Relaxed structures: F-43m AlSb(110) on P4/nmm BiOF(001)

3 cells of AlSb(110) on 6 of BiOF(001), with [1-1-2] along [100]; the film is strained by +4.8% and −1.2% in the plane and −0.8% along its normal. The learned potential PET-MAD placed the film on the substrate, for up to three pairs of terminations. DFT then relaxed up to 6 Å on each side of the interface, with the rest of the substrate held and the rest of the film rigid, and the same atoms of each slab alone.

The interface (33 Al, 36 Bi, 36 F, 36 O and 33 Sb atoms), relaxed in r2SCAN+rVV10:
174
Lattice="7.4578 0 0 0 11.1867 0 0 0 56" pbc="T T F"
F 2.001 0.173 7.61
F 5.73 0.173 7.61
F 2.001 3.902 7.61
F 5.73 3.902 7.61
F 2.001 7.631 7.61
F 5.73 7.631 7.61
Bi 3.627 1.746 8.434
Bi 7.356 1.746 8.434
Bi 3.627 5.475 8.434
Bi 7.356 5.475 8.434
Bi 3.627 9.204 8.434
Bi 7.356 9.204 8.434
O 1.844 1.847 9.742
O 5.573 1.847 9.742
O 3.713 3.707 9.741
O 7.442 3.707 9.741
O 1.844 5.576 9.742
O 5.573 5.576 9.742
O 3.713 7.436 9.741
O 7.442 7.436 9.741
O 1.844 9.305 9.742
O 5.573 9.305 9.742
O 3.713 11.164 9.741
O 7.442 11.164 9.741
Bi 1.819 3.669 11.03
Bi 5.548 3.669 11.03
Bi 1.819 7.398 11.03
Bi 5.548 7.398 11.03
Bi 1.819 11.127 11.03
Bi 5.548 11.127 11.03
F 0.049 1.937 11.903
F 3.778 1.937 11.903
F 0.049 5.666 11.903
F 3.778 5.666 11.903
F 0.049 9.395 11.903
F 3.778 9.395 11.903
F 1.864 0 13.783
F 5.593 0 13.783
F 1.864 3.729 13.783
F 5.593 3.729 13.783
F 1.864 7.458 13.783
F 5.593 7.458 13.783
Bi 0 1.864 14.633
Bi 3.729 1.864 14.633
Bi 0 5.593 14.633
Bi 3.729 5.593 14.633
Bi 0 9.322 14.633
Bi 3.729 9.322 14.633
O 0 0 15.931
O 3.729 0 15.931
O 1.864 1.864 15.931
O 5.593 1.864 15.931
O 0 3.729 15.931
O 3.729 3.729 15.931
O 1.864 5.593 15.931
O 5.593 5.593 15.931
O 0 7.458 15.931
O 3.729 7.458 15.931
O 1.864 9.322 15.931
O 5.593 9.322 15.931
Bi 1.864 0 17.228
Bi 5.593 0 17.228
Bi 1.864 3.729 17.228
Bi 5.593 3.729 17.228
Bi 1.864 7.458 17.228
Bi 5.593 7.458 17.228
F 0 1.864 18.078
F 3.729 1.864 18.078
F 0 5.593 18.078
F 3.729 5.593 18.078
F 0 9.322 18.078
F 3.729 9.322 18.078
F 1.7 3.59 19.927
F 5.776 3.574 19.89
F 1.964 7.704 19.97
F 5.6 7.72 19.971
F 1.861 11.072 20.009
F 5.587 11.103 20.028
Bi 3.718 1.79 20.822
Bi 7.446 1.931 20.806
Bi 0.028 5.533 20.785
Bi 3.732 5.689 20.813
Bi 3.745 9.339 20.827
Bi 0.003 9.348 20.884
O 3.75 3.726 21.896
O 1.876 5.629 22.007
O 5.608 5.617 22.019
O 1.853 1.825 22.136
O 5.593 1.875 22.107
O 7.429 3.739 22.109
O 0.06 7.4 22.054
O 3.782 7.505 22.135
O 1.884 9.354 22.226
O 3.699 11.18 22.197
O 7.444 0.024 22.283
O 5.598 9.345 22.288
Bi 5.457 3.746 23.324
Bi 1.996 3.688 23.44
Bi 1.87 7.449 23.402
Bi 5.673 7.449 23.43
Bi 1.854 0.025 23.458
Bi 5.587 0.046 23.495
F 3.758 2.173 24.032
F 3.619 5.223 23.977
F 0.115 8.693 24.265
F 6.338 2.164 25.029
F 3.604 9.853 24.978
F 0.732 5.835 25.081
Sb 4.061 6.837 26.471
Sb 1.706 2.986 26.584
Al 1.602 5.674 26.644
Al 4.189 9.493 26.645
Sb 6.681 10.489 26.55
Al 6.751 1.944 26.75
Al 2.899 2.074 28.745
Sb 5.332 3.136 28.66
Al 5.267 5.872 28.652
Sb 0.311 6.806 28.673
Al 0.379 9.522 28.712
Sb 2.841 10.554 28.678
Al 6.574 2.118 30.821
Sb 1.608 3.092 30.845
Al 1.582 5.828 30.829
Sb 4.07 6.817 30.842
Al 4.09 9.555 30.834
Sb 6.578 10.55 30.836
Al 2.847 2.106 32.995
Sb 5.335 3.09 32.994
Al 5.333 5.835 32.995
Sb 0.363 6.819 32.994
Al 0.361 9.564 32.995
Sb 2.849 10.547 32.994
Al 6.576 2.106 35.158
Sb 1.606 3.09 35.158
Al 1.604 5.835 35.158
Sb 4.092 6.819 35.158
Al 4.09 9.564 35.158
Sb 6.578 10.547 35.158
Al 2.847 2.106 37.321
Sb 5.335 3.09 37.321
Al 5.333 5.835 37.321
Sb 0.363 6.819 37.321
Al 0.361 9.564 37.321
Sb 2.849 10.547 37.321
Al 6.576 2.106 39.484
Sb 1.606 3.09 39.484
Al 1.604 5.835 39.484
Sb 4.092 6.819 39.484
Al 4.09 9.564 39.484
Sb 6.578 10.547 39.484
Al 2.847 2.106 41.648
Sb 5.335 3.09 41.647
Al 5.333 5.835 41.648
Sb 0.363 6.819 41.647
Al 0.361 9.564 41.648
Sb 2.849 10.547 41.647
Al 6.578 2.094 43.798
Sb 1.619 3.075 43.823
Al 1.606 5.823 43.798
Sb 4.104 6.804 43.823
Al 4.092 9.552 43.798
Sb 6.59 10.533 43.823
Sb 5.305 3.104 45.946
Sb 0.333 6.833 45.946
Sb 2.819 10.562 45.946
Al 2.816 2.116 46.05
Al 5.302 5.845 46.05
Al 0.33 9.574 46.05
Al 6.96 1.842 47.575
Al 1.988 5.571 47.575
Al 4.474 9.3 47.575
Sb 1.759 3.011 48.345
Sb 4.245 6.74 48.345
Sb 6.731 10.469 48.345

The strained slab of F-43m AlSb(110) alone (33 Al and 33 Sb atoms), relaxed in r2SCAN+rVV10:
66
Lattice="7.4578 0 0 0 11.1867 0 0 0 35.84" pbc="T T F"
Sb 1.811 3.019 6.889
Sb 4.297 6.748 6.889
Sb 6.783 10.477 6.888
Al 7.003 1.862 7.652
Al 2.031 5.591 7.652
Al 4.517 9.32 7.652
Al 2.863 2.137 9.194
Al 5.349 5.866 9.194
Al 0.377 9.595 9.194
Sb 5.355 3.123 9.292
Sb 0.383 6.852 9.292
Sb 2.869 10.581 9.292
Al 6.622 2.109 11.445
Sb 1.665 3.088 11.414
Al 1.65 5.838 11.445
Sb 4.151 6.817 11.414
Al 4.136 9.567 11.445
Sb 6.637 10.545 11.414
Al 2.893 2.118 13.592
Sb 5.38 3.102 13.592
Al 5.379 5.847 13.592
Sb 0.408 6.831 13.592
Al 0.407 9.576 13.592
Sb 2.894 10.56 13.592
Al 6.622 2.118 15.755
Sb 1.651 3.102 15.755
Al 1.65 5.847 15.755
Sb 4.137 6.831 15.755
Al 4.136 9.576 15.755
Sb 6.623 10.56 15.755
Al 2.893 2.118 17.918
Sb 5.38 3.102 17.918
Al 5.379 5.847 17.918
Sb 0.408 6.831 17.918
Al 0.407 9.576 17.918
Sb 2.894 10.56 17.918
Al 6.622 2.118 20.081
Sb 1.651 3.102 20.081
Al 1.65 5.847 20.081
Sb 4.137 6.831 20.081
Al 4.136 9.576 20.081
Sb 6.623 10.56 20.081
Al 2.893 2.118 22.245
Sb 5.38 3.102 22.244
Al 5.379 5.847 22.245
Sb 0.408 6.831 22.244
Al 0.407 9.576 22.245
Sb 2.894 10.56 22.244
Al 6.624 2.106 24.395
Sb 1.664 3.087 24.42
Al 1.652 5.835 24.395
Sb 4.15 6.816 24.42
Al 4.138 9.564 24.395
Sb 6.636 10.545 24.42
Sb 5.35 3.116 26.543
Sb 0.379 6.845 26.543
Sb 2.865 10.574 26.543
Al 2.862 2.128 26.647
Al 5.348 5.857 26.647
Al 0.376 9.586 26.647
Al 7.005 1.855 28.172
Al 2.033 5.584 28.172
Al 4.519 9.312 28.172
Sb 1.805 3.023 28.942
Sb 4.291 6.752 28.942
Sb 6.777 10.481 28.942
